Relaxed structures from a DFT study of Ca on Ga's site next to interstitial H in GaN (P63mc)

They can include metastable forms and reference structures, such as a clean host or a free molecule. Learned potentials proposed many of the starting structures, and made any amorphous part.

A periodic cell (CaGa77HN78), relaxed in HSE06:
157
Lattice="11.1438 -2.7574 5.1846 -1.592 -8.2721 10.3692 6.3679 -5.5148 -10.3692" pbc="T T T"
N 7.959 -6.433 -8.418
Ga 6.37 -7.357 -7.779
N 6.359 -7.358 -5.827
N 9.515 -7.4 -5.826
N 12.715 -7.355 -5.827
N 4.762 -4.599 -5.82
Ga 6.371 -9.193 -5.195
Ga 11.082 -6.457 -5.19
Ga 4.777 -6.435 -5.186
Ga 7.95 -6.436 -5.192
N 6.381 -9.186 -3.24
N 9.555 -9.196 -3.229
N 12.732 -9.188 -3.232
N 15.922 -9.194 -3.235
N 4.78 -6.433 -3.23
N 7.958 -6.433 -3.235
N 11.135 -6.438 -3.233
N 3.187 -3.676 -3.224
N 6.363 -3.677 -3.23
Ga 4.803 -10.101 -2.609
Ga 7.966 -10.111 -2.597
Ga 11.144 -10.111 -2.59
Ga 14.328 -10.106 -2.601
Ga 9.547 -7.353 -2.595
Ga 12.716 -7.352 -2.583
Ga 15.923 -7.361 -2.581
Ga 6.372 -7.349 -2.595
Ga 4.776 -4.593 -2.59
Ga 7.96 -4.594 -2.597
N 14.331 -10.102 -0.652
N 6.375 -12.874 -0.646
N 4.833 -10.112 -0.639
N 7.978 -10.111 -0.649
N 11.15 -10.108 -0.634
N 6.37 -7.351 -0.639
N 9.548 -7.351 -0.643
N 3.184 -7.337 -0.64
N 12.73 -7.348 -0.637
N 4.782 -4.588 -0.637
N 7.957 -4.595 -0.64
N 11.129 -4.61 -0.613
N 3.193 -1.825 -0.646
Ga 4.803 -11.964 0.011
Ga 7.959 -11.945 -0.012
Ga 11.136 -11.938 0.009
Ga 14.346 -11.937 -0.034
Ga 6.411 -9.187 0.004
Ga 9.555 -9.184 -0.009
Ga 12.744 -9.185 -0.01
Ga 4.787 -6.416 0.002
Ga 7.962 -6.43 -0.001
Ga 11.136 -6.439 0.01
Ga 14.322 -6.44 0.014
Ga 3.198 -3.654 0.001
Ga 6.372 -3.676 -0.001
Ga 9.55 -3.684 -0.001
Ga 1.6 -0.923 -0.003
Ga 3.322 -9.119 0.055
N 9.549 -14.726 1.93
N 7.935 -11.938 1.929
N 14.354 -11.936 1.919
N 9.533 -9.177 1.932
N 12.755 -9.18 1.932
N 4.768 -11.947 1.956
N 11.128 -11.938 1.999
N 3.187 -9.187 1.972
N 6.368 -9.189 1.956
N 1.593 -6.431 1.957
N 4.774 -6.435 1.954
N 7.953 -6.431 1.952
N 11.142 -6.444 1.961
N 3.184 -3.679 1.953
N 6.366 -3.679 1.954
N 9.55 -3.691 1.954
Ga 12.749 -12.874 2.418
Ga 6.362 -12.869 2.598
Ga 9.491 -12.895 2.581
Ga 4.786 -10.113 2.607
Ga 7.962 -10.111 2.595
Ga 14.329 -10.103 2.582
Ga 11.14 -10.043 2.584
Ga 6.366 -7.352 2.595
Ga 3.177 -7.339 2.606
Ga 9.543 -7.348 2.6
Ga 12.741 -7.349 2.598
Ga 1.591 -4.597 2.592
Ga 4.772 -4.596 2.591
Ga 7.954 -4.599 2.595
Ga 11.15 -4.604 2.586
Ga 3.179 -1.845 2.593
Ga 6.36 -1.84 2.58
H 13.977 -13.585 4.056
N 13.142 -13.1 4.375
N 14.355 -15.668 4.545
N 9.36 -12.982 4.472
N 6.318 -12.87 4.545
N 7.961 -10.111 4.547
N 11.152 -9.89 4.475
N 6.362 -7.353 4.549
N 9.527 -7.311 4.549
N 12.765 -7.306 4.546
N 1.584 -4.61 4.546
N 4.768 -4.606 4.546
N 7.95 -4.585 4.549
N 11.158 -4.603 4.541
N 1.611 -10.121 4.587
N 4.777 -10.108 4.554
N 3.18 -7.354 4.556
Ca 11.262 -12.02 5.071
Ga 12.738 -14.86 5.237
Ga 7.928 -11.966 5.176
Ga 4.755 -11.949 5.189
Ga 3.19 -9.189 5.2
Ga 6.375 -9.193 5.187
Ga 9.553 -9.16 5.176
Ga 12.732 -9.133 5.184
Ga 1.586 -6.439 5.195
Ga 4.772 -6.44 5.189
Ga 7.945 -6.423 5.19
Ga 11.147 -6.437 5.177
Ga 3.17 -3.7 5.186
Ga 6.349 -3.688 5.185
Ga 9.57 -3.713 5.182
N 7.955 -11.953 7.137
N 3.189 -9.186 7.149
N 6.371 -9.19 7.143
N 9.554 -9.19 7.136
N 1.594 -6.435 7.148
N 4.777 -6.433 7.144
N 7.955 -6.431 7.145
N 11.145 -6.435 7.134
N 12.73 -14.712 7.153
N 11.152 -11.957 7.311
Ga 9.554 -12.867 7.795
Ga 12.733 -12.867 7.828
Ga 1.591 -10.107 7.77
Ga 4.778 -10.113 7.771
Ga 7.969 -10.117 7.764
Ga 11.142 -10.117 7.797
Ga 0 -7.36 7.769
Ga 3.187 -7.35 7.783
Ga 6.366 -7.353 7.781
Ga 9.554 -7.357 7.767
N 4.777 -10.115 9.72
N 7.968 -10.118 9.723
N 6.366 -7.35 9.747
N 9.556 -7.355 9.722
N 3.191 -7.347 9.738
N 11.141 -10.099 9.76
Ga 6.373 -9.212 10.336
Ga 11.139 -11.952 10.351
Ga 3.19 -9.192 10.356
Ga 9.55 -9.19 10.37
N 11.142 -11.951 12.317
N 6.37 -9.219 12.289
N 9.545 -9.188 12.331
Ga 7.964 -10.138 12.946

A periodic cell (CaGa77HN78, charge +1, net moment 1 μB), relaxed in HSE06:
157
Lattice="11.1438 -2.7574 5.1846 -1.592 -8.2721 10.3692 6.3679 -5.5148 -10.3692" pbc="T T T"
N 7.96 -6.433 -8.42
Ga 6.368 -7.359 -7.782
N 6.362 -7.356 -5.828
N 9.517 -7.384 -5.834
N 12.722 -7.35 -5.827
N 4.771 -4.599 -5.821
Ga 6.37 -9.193 -5.194
Ga 4.777 -6.435 -5.184
Ga 7.94 -6.442 -5.182
Ga 11.098 -6.548 -5.146
N 6.381 -9.184 -3.24
N 9.557 -9.19 -3.231
N 12.735 -9.187 -3.231
N 15.924 -9.192 -3.235
N 4.782 -6.431 -3.23
N 7.961 -6.431 -3.233
N 11.14 -6.439 -3.224
N 3.19 -3.676 -3.226
N 6.37 -3.677 -3.232
Ga 4.804 -10.101 -2.609
Ga 7.966 -10.109 -2.6
Ga 11.146 -10.11 -2.589
Ga 14.332 -10.106 -2.599
Ga 9.542 -7.355 -2.583
Ga 12.728 -7.357 -2.571
Ga 15.926 -7.362 -2.581
Ga 6.37 -7.349 -2.592
Ga 4.778 -4.593 -2.59
Ga 7.956 -4.597 -2.584
N 7.977 -10.106 -0.65
N 14.333 -10.101 -0.651
N 6.373 -12.873 -0.647
N 4.824 -10.108 -0.639
N 11.151 -10.106 -0.631
N 3.187 -7.334 -0.64
N 6.372 -7.349 -0.638
N 9.551 -7.349 -0.639
N 12.734 -7.348 -0.632
N 4.784 -4.587 -0.638
N 7.961 -4.595 -0.637
N 11.134 -4.607 -0.614
N 3.191 -1.83 -0.647
Ga 4.801 -11.959 0.008
Ga 7.952 -11.939 -0.03
Ga 11.142 -11.936 -0.005
Ga 14.35 -11.936 -0.034
Ga 6.406 -9.183 0.002
Ga 9.556 -9.183 -0.007
Ga 12.748 -9.185 -0.007
Ga 4.789 -6.414 0.002
Ga 7.962 -6.43 0.003
Ga 11.14 -6.438 0.014
Ga 14.326 -6.436 0.013
Ga 3.197 -3.662 -0.003
Ga 6.374 -3.677 -0.001
Ga 9.552 -3.682 0.003
Ga 1.599 -0.923 -0.009
Ga 3.317 -9.11 0.06
N 9.548 -14.732 1.927
N 7.93 -11.934 1.925
N 14.354 -11.934 1.92
N 9.535 -9.177 1.936
N 12.755 -9.182 1.935
N 4.768 -11.944 1.955
N 11.127 -11.94 2.014
N 3.188 -9.185 1.975
N 6.368 -9.188 1.956
N 1.593 -6.434 1.957
N 4.775 -6.434 1.955
N 7.955 -6.43 1.954
N 11.145 -6.443 1.962
N 3.185 -3.682 1.952
N 6.367 -3.678 1.956
N 9.552 -3.69 1.955
Ga 12.761 -12.877 2.416
Ga 9.495 -12.893 2.467
Ga 6.354 -12.871 2.581
Ga 4.785 -10.109 2.607
Ga 7.96 -10.1 2.589
Ga 14.333 -10.102 2.585
Ga 11.143 -10.031 2.587
Ga 3.18 -7.337 2.608
Ga 6.367 -7.348 2.594
Ga 9.545 -7.343 2.599
Ga 12.744 -7.347 2.598
Ga 1.59 -4.6 2.589
Ga 4.774 -4.597 2.59
Ga 7.958 -4.598 2.594
Ga 11.152 -4.604 2.587
Ga 3.172 -1.853 2.576
Ga 6.368 -1.845 2.573
H 13.959 -13.566 4.072
N 13.119 -13.087 4.387
N 9.236 -13.049 4.427
N 14.355 -15.665 4.544
N 6.334 -12.877 4.537
N 7.964 -10.103 4.546
N 11.149 -9.926 4.487
N 6.365 -7.346 4.548
N 9.533 -7.315 4.548
N 12.761 -7.316 4.545
N 1.587 -4.604 4.544
N 4.772 -4.599 4.546
N 7.956 -4.584 4.548
N 11.16 -4.603 4.54
N 1.61 -10.118 4.577
N 4.782 -10.107 4.555
N 3.184 -7.351 4.557
Ca 11.202 -12.058 5.027
Ga 12.75 -14.86 5.246
Ga 4.75 -11.941 5.191
Ga 7.857 -11.905 5.219
Ga 3.189 -9.186 5.198
Ga 6.369 -9.175 5.19
Ga 9.561 -9.151 5.183
Ga 12.734 -9.144 5.186
Ga 1.587 -6.439 5.192
Ga 4.774 -6.437 5.191
Ga 7.95 -6.422 5.191
Ga 11.151 -6.436 5.178
Ga 3.171 -3.709 5.188
Ga 6.36 -3.7 5.188
Ga 9.575 -3.711 5.182
N 7.958 -11.949 7.145
N 3.19 -9.186 7.149
N 6.374 -9.187 7.144
N 9.556 -9.189 7.137
N 1.595 -6.433 7.147
N 4.778 -6.431 7.146
N 7.957 -6.431 7.145
N 11.147 -6.434 7.134
N 12.733 -14.713 7.157
N 11.147 -11.963 7.262
Ga 9.559 -12.864 7.808
Ga 12.732 -12.863 7.818
Ga 1.592 -10.108 7.768
Ga 4.781 -10.111 7.769
Ga 7.972 -10.103 7.777
Ga 11.145 -10.122 7.786
Ga 0 -7.358 7.766
Ga 9.557 -7.354 7.768
Ga 3.188 -7.35 7.78
Ga 6.369 -7.349 7.782
N 4.781 -10.117 9.719
N 7.971 -10.117 9.727
N 11.144 -10.102 9.75
N 9.559 -7.355 9.722
N 3.191 -7.347 9.745
N 6.369 -7.349 9.75
Ga 3.19 -9.202 10.338
Ga 6.375 -9.211 10.336
Ga 11.144 -11.95 10.358
Ga 9.555 -9.189 10.369
N 11.144 -11.95 12.318
N 6.37 -9.218 12.291
N 9.547 -9.186 12.329
Ga 7.969 -10.137 12.945

A periodic cell (CaGa77HN78), relaxed in HSE06:
157
Lattice="11.1438 -2.7574 5.1846 -1.592 -8.2721 10.3692 6.3679 -5.5148 -10.3692" pbc="T T T"
N 7.958 -6.435 -8.42
Ga 6.369 -7.358 -7.782
N 6.358 -7.359 -5.829
N 9.514 -7.402 -5.829
N 12.714 -7.356 -5.829
N 4.76 -4.6 -5.822
Ga 6.369 -9.194 -5.197
Ga 11.081 -6.458 -5.192
Ga 4.775 -6.436 -5.188
Ga 7.949 -6.437 -5.195
N 6.379 -9.187 -3.242
N 9.554 -9.197 -3.232
N 12.731 -9.19 -3.234
N 15.921 -9.195 -3.237
N 4.778 -6.434 -3.232
N 7.957 -6.434 -3.238
N 11.134 -6.439 -3.235
N 3.186 -3.677 -3.226
N 6.362 -3.678 -3.232
Ga 4.802 -10.102 -2.611
Ga 7.965 -10.112 -2.599
Ga 11.143 -10.113 -2.592
Ga 14.327 -10.107 -2.603
Ga 9.546 -7.354 -2.598
Ga 12.715 -7.353 -2.586
Ga 15.922 -7.362 -2.584
Ga 6.371 -7.35 -2.597
Ga 4.775 -4.595 -2.592
Ga 7.959 -4.596 -2.599
N 7.976 -10.112 -0.652
N 14.33 -10.103 -0.654
N 6.374 -12.875 -0.649
N 4.831 -10.113 -0.641
N 11.149 -10.109 -0.636
N 6.368 -7.352 -0.641
N 9.546 -7.352 -0.646
N 3.183 -7.338 -0.642
N 12.728 -7.349 -0.639
N 4.781 -4.589 -0.639
N 7.956 -4.597 -0.643
N 11.128 -4.611 -0.615
N 3.192 -1.826 -0.649
Ga 4.802 -11.966 0.009
Ga 7.957 -11.947 -0.014
Ga 11.135 -11.939 0.007
Ga 14.344 -11.938 -0.036
Ga 6.41 -9.188 0.002
Ga 9.554 -9.185 -0.011
Ga 12.743 -9.186 -0.012
Ga 4.786 -6.417 -0.001
Ga 7.96 -6.431 -0.003
Ga 11.135 -6.44 0.008
Ga 14.321 -6.441 0.012
Ga 3.197 -3.655 -0.001
Ga 6.371 -3.677 -0.004
Ga 9.549 -3.685 -0.003
Ga 1.599 -0.924 -0.005
Ga 3.321 -9.12 0.053
N 9.547 -14.727 1.927
N 7.934 -11.939 1.927
N 14.353 -11.937 1.917
N 9.531 -9.179 1.93
N 12.754 -9.181 1.929
N 4.767 -11.948 1.954
N 11.127 -11.939 1.997
N 3.186 -9.188 1.97
N 6.366 -9.19 1.954
N 1.591 -6.432 1.955
N 4.772 -6.437 1.952
N 7.951 -6.432 1.95
N 11.141 -6.446 1.959
N 3.183 -3.68 1.951
N 6.365 -3.68 1.952
N 9.548 -3.692 1.952
Ga 12.747 -12.875 2.415
Ga 6.361 -12.87 2.596
Ga 9.489 -12.897 2.579
Ga 4.785 -10.114 2.605
Ga 7.961 -10.112 2.593
Ga 14.328 -10.105 2.58
Ga 11.139 -10.044 2.581
Ga 6.365 -7.353 2.593
Ga 12.74 -7.35 2.596
Ga 3.176 -7.34 2.604
Ga 9.542 -7.35 2.598
Ga 1.59 -4.598 2.59
Ga 4.771 -4.597 2.589
Ga 7.953 -4.6 2.592
Ga 11.149 -4.606 2.584
Ga 3.178 -1.846 2.591
Ga 6.359 -1.841 2.578
H 13.976 -13.585 4.054
N 13.141 -13.102 4.373
N 14.354 -15.67 4.543
N 9.359 -12.983 4.469
N 6.316 -12.872 4.543
N 7.959 -10.112 4.545
N 11.15 -9.891 4.472
N 6.36 -7.354 4.547
N 9.526 -7.313 4.547
N 12.764 -7.307 4.544
N 1.583 -4.611 4.544
N 4.767 -4.607 4.543
N 7.949 -4.586 4.547
N 11.157 -4.605 4.538
N 1.61 -10.122 4.584
N 4.776 -10.109 4.552
N 3.179 -7.355 4.553
Ca 11.261 -12.021 5.069
Ga 12.737 -14.861 5.235
Ga 7.927 -11.968 5.173
Ga 4.754 -11.95 5.186
Ga 3.189 -9.19 5.198
Ga 6.374 -9.194 5.185
Ga 9.552 -9.161 5.173
Ga 12.731 -9.134 5.182
Ga 1.585 -6.44 5.193
Ga 4.771 -6.442 5.187
Ga 7.943 -6.424 5.187
Ga 11.146 -6.439 5.175
Ga 3.169 -3.701 5.184
Ga 6.348 -3.689 5.182
Ga 9.569 -3.714 5.18
N 7.954 -11.954 7.135
N 3.188 -9.187 7.147
N 6.369 -9.191 7.141
N 9.553 -9.191 7.134
N 1.592 -6.437 7.146
N 4.776 -6.435 7.141
N 7.953 -6.433 7.143
N 11.144 -6.436 7.132
N 12.729 -14.713 7.151
N 11.151 -11.958 7.308
Ga 9.552 -12.868 7.793
Ga 12.731 -12.868 7.826
Ga 1.59 -10.108 7.768
Ga 4.777 -10.114 7.768
Ga 7.968 -10.118 7.762
Ga 11.141 -10.118 7.794
Ga -0.002 -7.361 7.767
Ga 3.186 -7.351 7.781
Ga 6.365 -7.354 7.779
Ga 9.553 -7.358 7.764
N 4.776 -10.116 9.717
N 7.967 -10.119 9.721
N 6.365 -7.352 9.745
N 9.555 -7.357 9.72
N 3.19 -7.348 9.736
N 11.139 -10.1 9.757
Ga 11.138 -11.953 10.349
Ga 6.371 -9.213 10.333
Ga 3.189 -9.193 10.354
Ga 9.548 -9.191 10.368
N 11.141 -11.952 12.315
N 6.368 -9.22 12.287
N 9.544 -9.189 12.328
Ga 7.963 -10.139 12.944
